Relaxed crystal structures

CaMg15Ge16AsN31 (P1), relaxed in r2SCAN:
{"group": "P1", "cell": {"a": 11.164, "b": 10.162, "c": 10.455, "alpha": 59.1, "beta": 89.71, "gamma": 56.18}, "sites": [["Mg", "1a", 0.229, 0.625, 0.185], ["Mg", "1a", 0.729, 0.6264, 0.184], ["Mg", "1a", 0.2245, 0.6245, 0.6835], ["Mg", "1a", 0.7365, 0.6202, 0.6842], ["Mg", "1a", 0.2714, 0.3766, 0.055], ["Mg", "1a", 0.7476, 0.3896, 0.0476], ["Mg", "1a", 0.2706, 0.3702, 0.5649], ["Mg", "1a", 0.7574, 0.3876, 0.5537], ["Mg", "1a", 0.3443, 0.8895, -0.0011], ["Mg", "1a", 0.8536, 0.8761, 0.0588], ["Mg", "1a", 0.3578, 0.8728, 0.5563], ["Mg", "1a", 0.8519, 0.882, 0.5547], ["Ca", "1a", 0.071, 0.2071, 0.1727], ["Mg", "1a", 0.649, 0.1279, 0.182], ["Mg", "1a", 0.1338, 0.1345, 0.6577], ["Mg", "1a", 0.6435, 0.1243, 0.6844], ["Ge", "1a", 0.5423, 0.8791, 0.3143], ["Ge", "1a", 0.3945, 0.6084, 0.4495], ["Ge", "1a", 0.0982, 0.3763, 0.807], ["Ge", "1a", 0.8973, 0.6389, 0.9262], ["Ge", "1a", 0.4751, 0.1282, 0.4358], ["Ge", "1a", 0.9657, 0.1282, 0.4452], ["Ge", "1a", 0.4765, 0.124, 0.9379], ["Ge", "1a", 0.9663, 0.1314, 0.9287], ["Ge", "1a", 0.0209, 0.8767, 0.309], ["Ge", "1a", 0.0209, 0.8776, 0.8131], ["Ge", "1a", 0.5308, 0.8736, 0.8091], ["Ge", "1a", 0.101, 0.38, 0.3182], ["Ge", "1a", 0.5946, 0.3783, 0.3096], ["Ge", "1a", 0.597, 0.3722, 0.812], ["Ge", "1a", 0.903, 0.629, 0.4379], ["Ge", "1a", 0.3946, 0.6254, 0.933], ["As", "1a", 0.344, 0.8914, 0.2366], ["N", "1a", 0.4866, 0.1109, 0.1235], ["N", "1a", 0.9501, 0.1144, 0.1135], ["N", "1a", 0.4778, 0.106, 0.6246], ["N", "1a", 0.9621, 0.1124, 0.6284], ["N", "1a", 0.0201, 0.9008, 0.4771], ["N", "1a", 0.531, 0.8931, 0.4867], ["N", "1a", 0.0212, 0.8938, 0.9822], ["N", "1a", 0.5287, 0.8944, 0.9763], ["N", "1a", 0.0848, 0.4023, 0.4824], ["N", "1a", 0.5804, 0.388, 0.4838], ["N", "1a", 0.0801, 0.421, 0.9595], ["N", "1a", 0.5751, 0.3977, 0.9765], ["N", "1a", 0.4136, 0.6027, 0.1219], ["N", "1a", 0.9197, 0.5995, 0.1257], ["N", "1a", 0.4124, 0.601, 0.6315], ["N", "1a", 0.917, 0.6135, 0.6227], ["N", "1a", 0.2208, 0.6364, 0.383], ["N", "1a", 0.7372, 0.6419, 0.379], ["N", "1a", 0.2219, 0.6513, 0.8708], ["N", "1a", 0.7334, 0.6397, 0.8773], ["N", "1a", 0.2719, 0.3543, 0.2703], ["N", "1a", 0.7685, 0.3594, 0.2685], ["N", "1a", 0.2742, 0.3503, 0.7742], ["N", "1a", 0.763, 0.3628, 0.7659], ["N", "1a", 0.8702, 0.8572, 0.2705], ["N", "1a", 0.3733, 0.8557, 0.7794], ["N", "1a", 0.8664, 0.8663, 0.766], ["N", "1a", 0.1263, 0.1444, 0.4172], ["N", "1a", 0.6264, 0.1476, 0.3739], ["N", "1a", 0.1097, 0.1621, 0.8531], ["N", "1a", 0.6282, 0.1426, 0.8757]]}

CaMg15Ge16AsN31 (P1), relaxed in r2SCAN:
{"group": "P1", "cell": {"a": 10.137, "b": 10.152, "c": 10.163, "alpha": 113.32, "beta": 97.49, "gamma": 118.19}, "sites": [["Ca", "1a", 0.0001, 0, 0], ["Mg", "1a", 0.009, 0.9283, 0.4126], ["Mg", "1a", 0.0133, 0.5144, 0.5038], ["Mg", "1a", 0.0184, 0.4242, 0.9144], ["Mg", "1a", 0.3844, 0.6815, 0.5358], ["Mg", "1a", 0.3862, 0.167, 0.039], ["Mg", "1a", 0.3866, 0.2621, 0.6208], ["Mg", "1a", 0.3887, 0.7687, 0.1284], ["Mg", "1a", 0.467, 0.4629, 0.0019], ["Mg", "1a", 0.5122, 0.4306, 0.4078], ["Mg", "1a", 0.5173, 0.0212, 0.5041], ["Mg", "1a", 0.5169, 0.9268, 0.9156], ["Mg", "1a", 0.8837, 0.2754, 0.13], ["Mg", "1a", 0.8863, 0.7577, 0.613], ["Mg", "1a", 0.891, 0.1899, 0.5495], ["Mg", "1a", 0.9245, 0.6693, 0.0441], ["Ge", "1a", 0.1384, 0.1833, 0.7891], ["Ge", "1a", 0.1438, 0.27, 0.3772], ["Ge", "1a", 0.1458, 0.6924, 0.3033], ["Ge", "1a", 0.1495, 0.7588, 0.8685], ["Ge", "1a", 0.2646, 0.443, 0.1746], ["Ge", "1a", 0.2677, 0.939, 0.6709], ["Ge", "1a", 0.2686, 0.5107, 0.7433], ["Ge", "1a", 0.2723, 0.0153, 0.2498], ["Ge", "1a", 0.6304, 0.6774, 0.7642], ["Ge", "1a", 0.6406, 0.768, 0.3711], ["Ge", "1a", 0.6419, 0.259, 0.8697], ["Ge", "1a", 0.6427, 0.1998, 0.3034], ["Ge", "1a", 0.761, 0.0106, 0.7365], ["Ge", "1a", 0.7645, 0.5136, 0.2422], ["Ge", "1a", 0.767, 0.4407, 0.6716], ["Ge", "1a", 0.7709, 0.9707, 0.1976], ["As", "1a", 0.7061, 0.7082, 0.0034], ["N", "1a", 0.1001, 0.4791, 0.1448], ["N", "1a", 0.1009, 0.9726, 0.6409], ["N", "1a", 0.1026, 0.3787, 0.5475], ["N", "1a", 0.1202, 0.8684, 0.0458], ["N", "1a", 0.2012, 0.1222, 0.3932], ["N", "1a", 0.2053, 0.7255, 0.5013], ["N", "1a", 0.212, 0.622, 0.8976], ["N", "1a", 0.2274, 0.2439, 0.9987], ["N", "1a", 0.3058, 0.3659, 0.7831], ["N", "1a", 0.3107, 0.4368, 0.354], ["N", "1a", 0.3143, 0.9316, 0.8501], ["N", "1a", 0.3155, 0.8795, 0.3016], ["N", "1a", 0.4491, 0.6818, 0.7364], ["N", "1a", 0.4522, 0.6298, 0.1934], ["N", "1a", 0.4555, 0.1898, 0.2513], ["N", "1a", 0.4566, 0.1265, 0.6889], ["N", "1a", 0.5963, 0.4653, 0.6253], ["N", "1a", 0.5956, 0.8776, 0.5392], ["N", "1a", 0.5982, 0.3597, 0.0418], ["N", "1a", 0.5979, 0.9883, 0.1515], ["N", "1a", 0.7046, 0.6276, 0.3912], ["N", "1a", 0.7079, 0.1222, 0.8965], ["N", "1a", 0.7095, 0.2314, 0.5012], ["N", "1a", 0.7972, 0.8607, 0.7619], ["N", "1a", 0.8123, 0.3855, 0.3018], ["N", "1a", 0.8135, 0.4253, 0.8478], ["N", "1a", 0.8143, 0.9505, 0.3693], ["N", "1a", 0.9548, 0.1533, 0.2097], ["N", "1a", 0.9558, 0.1841, 0.7486], ["N", "1a", 0.9585, 0.6292, 0.6931], ["N", "1a", 0.9597, 0.6857, 0.2524]]}
